Relaxed point defects in CeSr2O4 (Pbam)

Each is one defect in a periodic cell, named by the atoms that it adds and removes. Nearby atoms may have rearranged, and its site needn't be the most stable one. Unless it was free, the lattice is the bulk crystal's, which may come from another functional.

One O vacancy (Ce8O31Sr16, charge +2), loosely relaxed in r2SCAN:
55
Lattice="-6.1183 0 7.2337 -6.1183 0 -7.2337 0 -10.3363 0" pbc="T T T"
Sr -5.765 -6.88 -5.427
Sr -6.512 -3.264 -5.428
O -7.438 -0.43 -5.428
O -3.958 -7.241 -3.681
O -5.198 -1.89 -3.693
O -6.974 -8.36 -3.644
Ce -9.164 -5.148 -3.617
O -8.274 -3.127 -3.601
Ce -6.27 -0.041 -3.487
O -4.813 -9.889 -1.829
Sr -8.825 -8.47 -1.797
Sr -2.707 -8.471 -1.824
Sr -5.725 -7.038 -1.811
O -7.791 -5.639 -1.813
O -1.673 -5.639 -1.806
O -10.543 -4.72 -1.779
O -4.424 -4.72 -1.843
Sr -6.504 -3.36 -1.801
Sr -9.598 -1.877 -1.797
Sr -3.479 -1.878 -1.824
O -7.577 -0.438 -1.796
Ce -0.152 -0.041 -0.134
O -0.857 -8.361 0.024
O -6.959 -8.327 -0.019
O -3.901 -7.164 -0.012
Ce -9.158 -5.209 -0.008
Ce -3.046 -5.148 -0.004
O -8.263 -3.216 -0.005
O -2.156 -3.127 -0.02
O -5.26 -2 0.005
Ce -6.137 -0.004 0.032
O -10.076 -7.24 0.061
O -11.316 -1.891 0.071
O -4.745 -9.891 1.807
Sr -2.665 -8.472 1.807
Sr -8.621 -8.313 1.806
Sr -5.642 -7.017 1.807
O -7.793 -5.718 1.806
O -1.668 -5.557 1.807
O -10.517 -4.661 1.805
O -4.424 -4.727 1.806
Sr -6.457 -3.386 1.806
Sr -9.471 -2.052 1.806
Sr -3.446 -1.848 1.807
O -7.616 -0.361 1.808
O -6.96 -8.325 3.633
O -3.901 -7.164 3.626
Ce -9.158 -5.21 3.62
O -8.262 -3.216 3.616
O -5.26 -2 3.607
Ce -6.136 -0.003 3.582
O -4.813 -9.887 5.442
Sr -5.725 -7.039 5.426
Sr -6.504 -3.36 5.413
O -7.576 -0.439 5.409

One Sr vacancy (Ce8O32Sr15, charge -2), loosely relaxed in r2SCAN:
55
Lattice="-6.1183 0 7.2337 -6.1183 0 -7.2337 0 -10.3363 0" pbc="T T T"
Ce -6.106 -0.022 -7.212
O -4.668 -10.048 -5.423
Sr -6.488 -3.485 -5.422
O -7.515 -0.356 -5.426
O -8.321 -3.127 -3.658
O -5.27 -2.046 -3.628
Ce -6.11 -0.017 -3.637
O -7.031 -8.435 -3.473
O -3.825 -7.171 -3.511
Sr -5.752 -6.986 -1.935
O -7.782 -5.542 -1.852
O -4.712 -9.951 -1.828
Sr -8.805 -8.541 -1.811
Sr -2.685 -8.543 -1.813
O -1.661 -5.543 -1.768
O -10.582 -4.661 -1.793
O -4.467 -4.661 -1.833
Sr -6.544 -3.275 -1.83
Sr -9.587 -1.877 -1.793
Sr -3.469 -1.879 -1.82
O -7.487 -0.533 -1.789
O -0.911 -8.441 -0.148
O -9.945 -7.176 -0.108
Ce -6.121 -10.323 -0.003
O -6.995 -8.336 -0.021
O -3.94 -7.157 -0.047
Ce -9.17 -5.186 0.008
Ce -3.123 -5.138 -0.003
O -8.274 -3.165 -0.018
O -2.197 -3.131 0.036
O -11.393 -2.054 0.005
O -5.223 -2.003 0.015
O -4.739 -9.812 1.804
Sr -8.966 -8.401 1.808
Sr -2.388 -8.239 1.808
Sr -5.704 -7.094 1.805
O -7.772 -5.648 1.808
O -1.841 -5.62 1.803
O -4.528 -4.741 1.804
O -10.362 -4.471 1.808
Sr -6.504 -3.295 1.808
Sr -9.576 -1.917 1.801
Sr -3.417 -1.75 1.801
O -7.473 -0.481 1.802
Ce -6.126 -10.316 3.607
O -6.995 -8.331 3.634
Ce -9.167 -5.179 3.61
Ce -3.12 -5.138 3.609
O -8.276 -3.158 3.628
O -5.22 -1.997 3.596
O -3.942 -7.155 3.658
O -4.715 -9.952 5.438
Sr -6.546 -3.279 5.433
O -7.483 -0.533 5.4
Sr -5.749 -6.982 5.55

One Ce vacancy (Ce7O32Sr16, charge -4), loosely relaxed in r2SCAN:
55
Lattice="-6.1183 0 7.2337 -6.1183 0 -7.2337 0 -10.3363 0" pbc="T T T"
Sr -5.762 -7.086 -5.446
Sr -6.477 -3.238 -5.45
O -7.706 -5.483 -5.323
O -4.533 -4.846 -5.325
O -4.54 -9.854 -5.076
O -7.69 -0.491 -5.079
Ce -6.117 -10.335 -3.681
O -6.994 -8.257 -3.601
O -5.242 -2.076 -3.599
O -3.892 -7.178 -3.535
O -8.347 -3.159 -3.533
O -4.741 -9.92 -1.751
Sr -2.639 -8.61 -1.792
Sr -8.766 -8.417 -1.817
Sr -5.725 -6.992 -1.803
O -7.835 -5.582 -1.757
O -4.402 -4.755 -1.76
Sr -6.511 -3.344 -1.805
Sr -3.468 -1.915 -1.813
Sr -9.596 -1.723 -1.793
O -7.496 -0.412 -1.75
O -6.986 -8.285 0.002
O -1.176 -7.73 0.003
O -4.036 -7.19 0.001
O -10.058 -7.098 0.003
Ce -2.866 -5.357 -0.001
Ce -9.372 -4.98 0.003
O -2.177 -3.24 -0.001
O -8.2 -3.148 0.001
O -11.058 -2.608 -0.004
O -5.252 -2.054 0.001
Ce -6.115 -0.001 0.002
O -7.498 -0.416 1.748
O -4.74 -9.922 1.755
Sr -2.636 -8.615 1.792
Sr -8.767 -8.418 1.82
Sr -5.725 -6.991 1.804
O -7.833 -5.58 1.758
O -4.4 -4.752 1.76
Sr -6.512 -3.344 1.808
Sr -3.47 -1.917 1.814
Sr -9.598 -1.729 1.795
O -3.889 -7.179 3.532
O -8.346 -3.157 3.537
O -6.993 -8.256 3.601
Ce -9.177 -5.168 3.614
Ce -3.06 -5.169 3.619
O -5.241 -2.074 3.603
Ce -6.124 0.001 3.679
O -4.548 -9.846 5.08
O -7.695 -0.482 5.076
O -7.707 -5.491 5.324
O -4.531 -4.853 5.326
Sr -6.475 -3.251 5.446
Sr -5.758 -7.096 5.451

One interstitial O atom (Ce8O33Sr16, charge -2), loosely relaxed in r2SCAN:
57
Lattice="-6.1183 0 7.2337 -6.1183 0 -7.2337 0 -10.3363 0" pbc="T T T"
O -7.518 -0.434 -5.479
O -4.829 -9.724 -5.393
Sr -5.724 -7.033 -5.412
Sr -6.473 -3.295 -5.437
O -8.282 -3.185 -3.663
O -5.136 -2.017 -3.704
Ce -6.056 -10.318 -3.639
O -7.032 -8.306 -3.58
O -3.938 -7.161 -3.617
Ce -9.17 -5.157 -3.609
O -7.292 -0.75 -2.066
Sr -6.498 -3.285 -1.863
O -4.743 -9.865 -1.807
Sr -2.675 -8.485 -1.825
Sr -5.723 -7.029 -1.804
O -7.772 -5.584 -1.806
O -1.657 -5.611 -1.811
O -10.575 -4.753 -1.794
O -4.436 -4.71 -1.818
Sr -3.468 -1.821 -1.806
Sr -8.788 -8.542 -1.718
Sr -9.494 -1.708 -1.702
Ce -12.23 -10.291 0
O -6.885 -8.25 -0.003
O -0.889 -8.293 -0.005
O -10.052 -7.157 -0.004
O -3.894 -7.143 -0.003
Ce -9.164 -5.154 -0.004
Ce -3.042 -5.15 -0.009
O -8.263 -3.175 -0.004
O -2.179 -3.143 -0.003
O -11.392 -1.988 -0.005
O -5.282 -2.017 -0.007
Ce -6.409 -0.09 -0.001
O -8.727 -0.01 -0.001
Sr -8.788 -8.537 1.712
Sr -9.494 -1.707 1.694
O -4.742 -9.86 1.796
Sr -2.672 -8.489 1.816
Sr -5.723 -7.029 1.797
O -7.773 -5.586 1.799
O -1.661 -5.608 1.804
O -10.575 -4.756 1.786
O -4.431 -4.712 1.808
Sr -3.474 -1.819 1.8
Sr -6.495 -3.285 1.854
O -7.287 -0.764 2.055
Ce -6.052 -10.327 3.622
O -7.029 -8.312 3.573
O -3.936 -7.16 3.609
Ce -9.169 -5.158 3.607
O -8.281 -3.186 3.655
O -5.135 -2.021 3.7
O -4.834 -9.723 5.385
Sr -5.72 -7.03 5.404
Sr -6.476 -3.298 5.431
O -7.514 -0.43 5.468

One interstitial Sr atom (Ce8O32Sr17, charge +2), loosely relaxed in r2SCAN:
57
Lattice="-6.1183 0 7.2337 -6.1183 0 -7.2337 0 -10.3363 0" pbc="T T T"
O -4.799 -9.863 -5.451
Sr -5.716 -7.059 -5.455
Sr -6.515 -3.348 -5.432
O -7.587 -0.44 -5.395
O -6.915 -8.309 -3.7
O -3.945 -7.112 -3.56
Ce -3.071 -5.114 -3.572
O -8.281 -3.148 -3.648
O -5.281 -2.015 -3.599
Ce -6.143 -0.01 -3.623
Sr -8.625 -8.147 -2.076
O -7.817 -5.675 -1.856
Sr -9.611 -2.015 -1.924
O -4.763 -9.868 -1.837
Sr -2.69 -8.471 -1.789
Sr -5.671 -6.979 -1.792
O -1.661 -5.602 -1.799
O -10.522 -4.687 -1.799
O -4.437 -4.684 -1.78
Sr -6.513 -3.326 -1.796
Sr -3.484 -1.858 -1.801
O -7.619 -0.367 -1.746
Ce -6.055 -10.286 -0.006
Sr -9.341 -9.926 -0.008
O -0.917 -8.378 -0.004
O -7.069 -8.328 -0.007
O -9.962 -7.31 -0.002
O -3.932 -7.17 -0.005
Ce -9.161 -5.192 -0.007
Ce -3.024 -5.154 -0.004
O -8.321 -3.194 -0.006
O -2.148 -3.116 -0.006
O -5.269 -1.976 -0.004
O -11.285 -1.926 -0.007
Ce -0.256 -0.104 -0.005
O -7.619 -0.359 1.738
O -4.764 -9.867 1.826
Sr -2.691 -8.47 1.78
Sr -5.671 -6.98 1.783
O -7.817 -5.676 1.844
O -1.661 -5.601 1.79
O -10.521 -4.688 1.785
O -4.438 -4.683 1.769
Sr -6.514 -3.329 1.785
Sr -3.483 -1.857 1.791
Sr -9.61 -2.012 1.912
Sr -8.624 -8.153 2.067
O -3.944 -7.109 3.549
Ce -3.071 -5.112 3.561
O -8.281 -3.149 3.635
O -5.281 -2.014 3.588
Ce -6.144 -0.009 3.612
O -6.915 -8.306 3.693
O -4.801 -9.857 5.441
Sr -5.713 -7.062 5.448
Sr -6.516 -3.35 5.421
O -7.587 -0.44 5.384

One interstitial Ce atom (Ce9O32Sr16, charge +4), loosely relaxed in r2SCAN:
57
Lattice="-6.1183 0 7.2337 -6.1183 0 -7.2337 0 -10.3363 0" pbc="T T T"
Sr -5.696 -7.061 -5.478
Sr -6.512 -3.398 -5.428
O -7.56 -0.46 -5.337
O -6.837 -8.368 -3.746
O -3.947 -7.11 -3.552
Ce -3.079 -5.106 -3.575
O -8.274 -3.15 -3.626
O -5.286 -1.996 -3.611
Ce -6.116 -0.035 -3.629
Sr -8.557 -8.078 -2.18
O -4.772 -9.883 -1.87
O -7.793 -5.68 -1.857
Sr -9.619 -2.079 -1.87
Sr -2.676 -8.471 -1.773
Sr -5.638 -6.973 -1.796
O -1.668 -5.64 -1.807
O -10.505 -4.738 -1.758
O -4.415 -4.675 -1.778
Sr -6.499 -3.363 -1.788
Sr -3.472 -1.887 -1.813
O -10.762 -9.918 -1.627
O -7.803 -0.277 -1.56
Ce -6.007 -10.259 -0.006
Ce -9.308 -9.76 -0.005
O -0.893 -8.467 -0.004
O -7.131 -8.342 -0.007
O -9.914 -7.494 -0.004
O -3.933 -7.198 -0.005
Ce -9.127 -5.235 -0.006
Ce -3.011 -5.163 -0.004
O -8.304 -3.257 -0.007
O -2.14 -3.115 -0.007
O -11.346 -1.986 -0.006
O -5.289 -1.933 -0.005
Ce -0.321 -0.201 -0.007
O -7.803 -0.274 1.546
O -10.761 -9.924 1.616
O -10.505 -4.739 1.744
Sr -2.677 -8.47 1.762
Sr -5.64 -6.974 1.786
O -7.794 -5.682 1.846
O -1.667 -5.64 1.797
O -4.416 -4.675 1.766
Sr -6.5 -3.364 1.776
Sr -3.471 -1.889 1.801
O -4.773 -9.882 1.86
Sr -9.619 -2.078 1.859
Sr -8.557 -8.083 2.17
O -3.947 -7.107 3.54
Ce -3.077 -5.104 3.562
O -8.275 -3.152 3.612
O -5.286 -1.995 3.599
Ce -6.115 -0.033 3.623
O -6.837 -8.366 3.737
O -7.561 -0.461 5.325
Sr -6.511 -3.397 5.415
Sr -5.696 -7.062 5.469

Sr in place of one Ce atom (Ce7O32Sr17, charge -2), loosely relaxed in r2SCAN:
56
Lattice="-6.1183 0 7.2337 -6.1183 0 -7.2337 0 -10.3363 0" pbc="T T T"
Sr -5.752 -7.038 -5.449
Sr -6.489 -3.303 -5.449
O -4.632 -9.889 -5.243
O -7.606 -0.45 -5.244
O -6.991 -8.288 -3.613
O -3.921 -7.166 -3.597
Ce -9.177 -5.172 -3.615
Ce -3.055 -5.169 -3.612
O -8.316 -3.173 -3.599
O -5.247 -2.052 -3.617
Ce -6.119 0 -3.648
O -4.741 -9.888 -1.785
Sr -8.777 -8.474 -1.829
Sr -2.656 -8.511 -1.804
Sr -5.725 -7.018 -1.816
O -7.793 -5.609 -1.789
O -1.65 -5.566 -1.839
O -10.584 -4.777 -1.839
O -4.446 -4.729 -1.795
Sr -6.515 -3.32 -1.817
Sr -3.461 -1.862 -1.828
Sr -9.579 -1.827 -1.807
O -7.495 -0.45 -1.785
Sr -0.001 -10.335 -0.001
O -6.991 -8.309 -0.003
O -0.986 -8.106 -0.005
O -10.042 -7.185 -0.001
O -3.978 -7.153 -0.003
Ce -3.014 -5.193 -0.012
Ce -9.223 -5.147 -0.007
O -8.26 -3.187 -0.002
O -2.194 -3.153 -0.004
O -11.252 -2.231 -0.007
O -5.247 -2.03 -0.005
Ce -6.116 -0.001 -0.009
O -4.744 -9.889 1.776
Sr -8.776 -8.477 1.821
Sr -2.653 -8.514 1.796
Sr -5.727 -7.016 1.811
O -7.798 -5.607 1.787
O -1.657 -5.56 1.832
O -10.58 -4.778 1.836
O -4.437 -4.733 1.784
Sr -6.508 -3.324 1.81
Sr -3.462 -1.863 1.821
Sr -9.583 -1.823 1.794
O -7.493 -0.449 1.775
O -6.991 -8.288 3.608
O -3.92 -7.168 3.587
O -8.316 -3.169 3.587
O -5.247 -2.051 3.608
Ce -6.117 -0.001 3.642
O -4.632 -9.892 5.239
O -7.605 -0.447 5.237
Sr -5.743 -7.037 5.438
Sr -6.491 -3.308 5.438

Ce in place of one Sr atom (Ce9O32Sr15, charge +2), loosely relaxed in r2SCAN:
56
Lattice="-6.1183 0 7.2337 -6.1183 0 -7.2337 0 -10.3363 0" pbc="T T T"
O -4.767 -9.812 -5.425
Ce -5.719 -7.028 -5.427
O -7.597 -5.712 -5.427
O -4.6 -4.934 -5.426
Sr -6.494 -3.301 -5.426
O -7.483 -0.454 -5.427
O -6.88 -8.186 -3.79
O -4.091 -7.176 -3.759
Ce -9.157 -5.186 -3.592
Ce -3.072 -5.152 -3.614
O -8.286 -3.205 -3.616
O -5.217 -2.003 -3.627
Ce -6.104 -0.014 -3.621
O -1.708 -5.672 -1.855
O -7.515 -0.374 -1.86
O -4.743 -9.856 -1.842
Sr -8.791 -8.474 -1.805
Sr -2.671 -8.475 -1.811
Sr -5.732 -7.024 -1.779
O -7.826 -5.668 -1.764
O -10.559 -4.762 -1.796
O -4.443 -4.762 -1.826
Sr -6.494 -3.332 -1.803
Sr -9.55 -1.843 -1.819
Sr -3.434 -1.841 -1.799
Ce -6.113 -10.329 -0.008
O -7.013 -8.321 -0.004
O -3.907 -7.183 0.002
Ce -9.194 -5.155 -0.004
Ce -3.038 -5.186 -0.032
O -8.319 -3.175 0.014
O -2.166 -3.205 -0.007
O -11.34 -2.002 0.002
O -5.25 -2 -0.017
Ce -12.223 -0.012 0.004
O -10.209 -7.178 0.14
O -0.761 -8.184 0.171
O -4.755 -9.899 1.806
Sr -8.746 -8.503 1.807
Sr -2.711 -8.523 1.804
Sr -5.731 -7.003 1.807
O -7.838 -5.607 1.808
O -4.376 -4.738 1.804
Sr -6.492 -3.321 1.809
Sr -3.452 -1.874 1.806
Sr -9.542 -1.786 1.802
O -7.496 -0.431 1.804
Ce -6.116 -10.329 3.617
O -7.014 -8.321 3.619
O -3.906 -7.185 3.612
O -8.322 -3.17 3.598
O -5.249 -1.998 3.632
Sr -5.73 -7.025 5.393
Sr -6.495 -3.34 5.411
O -4.745 -9.858 5.455
O -7.513 -0.376 5.473
